Relaxed structures from a DFT study of atomic O adsorbed on bare Al(111)

They can include metastable forms and reference structures, such as a clean host or a free molecule. Learned potentials proposed many of the starting structures, and made any amorphous part.

A slab (Al64O), relaxed in rev-vdW-DF2 with the first 32 atoms held:
65
Lattice="11.4311 0 0 -5.7155 9.8996 0 0 0 24.3192" pbc="T T F"
Al 0 1.65 5.066
Al 2.857 1.65 5.066
Al 5.716 1.65 5.066
Al 8.573 1.65 5.066
Al -1.429 4.125 5.066
Al 1.429 4.125 5.066
Al 4.286 4.125 5.066
Al 7.145 4.125 5.066
Al -2.857 6.6 5.066
Al 0 6.6 5.066
Al 2.857 6.6 5.066
Al 5.716 6.6 5.066
Al -4.286 9.075 5.066
Al -1.429 9.075 5.066
Al 1.429 9.075 5.066
Al 4.286 9.075 5.066
Al 1.429 0.825 7.4
Al 4.286 0.825 7.4
Al 7.145 0.825 7.4
Al 10.002 0.825 7.4
Al 0 3.3 7.4
Al 2.858 3.3 7.4
Al 5.716 3.3 7.4
Al 8.573 3.3 7.4
Al -1.429 5.775 7.4
Al 1.429 5.775 7.4
Al 4.286 5.775 7.4
Al 7.145 5.775 7.4
Al -2.857 8.249 7.4
Al 0 8.249 7.4
Al 2.858 8.249 7.4
Al 5.716 8.249 7.4
Al 2.866 0.002 9.731
Al 11.415 0.002 9.737
Al -1.412 2.453 9.731
Al 1.423 2.478 9.739
Al 4.29 2.467 9.731
Al 7.168 2.459 9.745
Al -2.832 4.935 9.736
Al 0.027 4.946 9.731
Al 2.847 4.961 9.737
Al 5.715 4.957 9.734
Al -1.402 7.413 9.743
Al 4.275 7.43 9.732
Al 7.138 7.421 9.734
Al 1.439 7.426 9.753
Al 0.008 9.896 9.763
Al 2.861 9.89 9.753
Al 4.279 4.099 12.022
Al -4.267 9.093 12.021
Al 0.024 1.623 12.115
Al 2.884 1.635 12.099
Al 5.74 1.636 12.134
Al 8.598 1.626 12.142
Al 7.165 4.045 12.124
Al -1.375 4.094 12.052
Al 1.463 4.119 12.114
Al -2.78 6.62 12.122
Al 0.033 6.591 12.14
Al 2.87 6.592 12.122
Al 5.689 6.615 12.122
Al -1.405 9.06 12.131
Al 1.442 9.068 12.132
Al 4.299 9.068 12.122
O 7.175 5.756 12.84

A slab (Al64O), relaxed in vdW-DF2 with the first 32 atoms held:
65
Lattice="11.5698 0 0 -5.7849 10.0198 0 0 0 24.6144" pbc="T T F"
Al 0 1.67 5.128
Al 2.892 1.67 5.128
Al 5.785 1.67 5.128
Al 8.678 1.67 5.128
Al -1.446 4.175 5.128
Al 1.446 4.175 5.128
Al 4.338 4.175 5.128
Al 7.231 4.175 5.128
Al -2.892 6.68 5.128
Al 0 6.68 5.128
Al 2.892 6.68 5.128
Al 5.785 6.68 5.128
Al -4.338 9.185 5.128
Al -1.446 9.185 5.128
Al 1.446 9.185 5.128
Al 4.338 9.185 5.128
Al 1.446 0.835 7.49
Al 4.338 0.835 7.49
Al 7.231 0.835 7.49
Al 10.124 0.835 7.49
Al 0 3.34 7.49
Al 2.892 3.34 7.49
Al 5.785 3.34 7.49
Al 8.678 3.34 7.49
Al -1.446 5.845 7.49
Al 1.446 5.845 7.49
Al 4.338 5.845 7.49
Al 7.231 5.845 7.49
Al -2.892 8.349 7.49
Al 0 8.349 7.49
Al 2.892 8.349 7.49
Al 5.785 8.349 7.49
Al -1.417 2.468 9.841
Al -2.849 4.984 9.843
Al 0.047 5.003 9.841
Al 5.788 5.014 9.843
Al 4.324 7.522 9.843
Al 7.229 7.51 9.843
Al 1.453 2.5 9.855
Al 4.354 2.487 9.858
Al 7.263 2.482 9.875
Al 2.891 5.017 9.851
Al -1.409 7.5 9.873
Al 1.461 7.513 9.872
Al -2.87 10.016 9.858
Al 0.012 10.014 9.903
Al 2.9 10.007 9.872
Al 5.778 10.016 9.851
Al -1.364 4.128 12.179
Al 4.352 4.136 12.165
Al -4.298 9.191 12.164
Al 0.052 1.626 12.262
Al 2.944 1.64 12.272
Al 5.827 1.646 12.333
Al 8.724 1.624 12.317
Al 7.276 4.056 12.301
Al 1.509 4.153 12.261
Al -2.768 6.699 12.299
Al 0.063 6.663 12.315
Al 2.929 6.665 12.27
Al 5.77 6.689 12.278
Al -1.405 9.159 12.33
Al 1.472 9.171 12.299
Al 4.369 9.161 12.27
O 7.289 5.811 12.937

A slab (Al64O), relaxed in RPBE with the first 32 atoms held:
65
Lattice="11.4942 0 0 -5.7471 9.9543 0 0 0 24.4536" pbc="T T F"
Al 0 1.659 5.095
Al 2.873 1.659 5.095
Al 5.748 1.659 5.095
Al 8.621 1.659 5.095
Al -1.437 4.148 5.095
Al 1.437 4.148 5.095
Al 4.31 4.148 5.095
Al 7.184 4.148 5.095
Al -2.873 6.636 5.095
Al 0 6.636 5.095
Al 2.873 6.636 5.095
Al 5.748 6.636 5.095
Al -4.31 9.125 5.095
Al -1.437 9.125 5.095
Al 1.437 9.125 5.095
Al 4.31 9.125 5.095
Al 1.437 0.829 7.441
Al 4.31 0.829 7.441
Al 7.184 0.829 7.441
Al 10.058 0.829 7.441
Al 0 3.319 7.441
Al 2.873 3.319 7.441
Al 5.748 3.319 7.441
Al 8.621 3.319 7.441
Al -1.437 5.807 7.441
Al 1.437 5.807 7.441
Al 4.31 5.807 7.441
Al 7.184 5.807 7.441
Al -2.873 8.295 7.441
Al 0 8.295 7.441
Al 2.873 8.295 7.441
Al 5.748 8.295 7.441
Al 2.877 0.001 9.779
Al 11.476 0.003 9.784
Al -1.426 2.471 9.78
Al 1.426 2.494 9.787
Al 4.312 2.485 9.779
Al 7.205 2.474 9.79
Al -2.853 4.965 9.789
Al 0.021 4.977 9.78
Al 2.861 4.991 9.784
Al 5.745 4.986 9.788
Al -1.412 7.455 9.787
Al 1.445 7.468 9.799
Al 4.301 7.47 9.781
Al 7.176 7.463 9.788
Al 2.875 9.945 9.799
Al 0.007 9.951 9.804
Al 2.891 1.649 12.148
Al -1.394 4.124 12.104
Al 4.291 4.125 12.075
Al -4.3 9.152 12.074
Al 0.012 1.638 12.162
Al 8.631 1.641 12.186
Al 5.762 1.653 12.176
Al 1.46 4.148 12.162
Al 7.194 4.083 12.175
Al 0.021 6.637 12.184
Al 2.879 6.633 12.17
Al -2.814 6.658 12.173
Al 5.721 6.651 12.18
Al -1.424 9.114 12.173
Al 1.441 9.123 12.176
Al 4.316 9.121 12.17
O 7.208 5.792 12.945
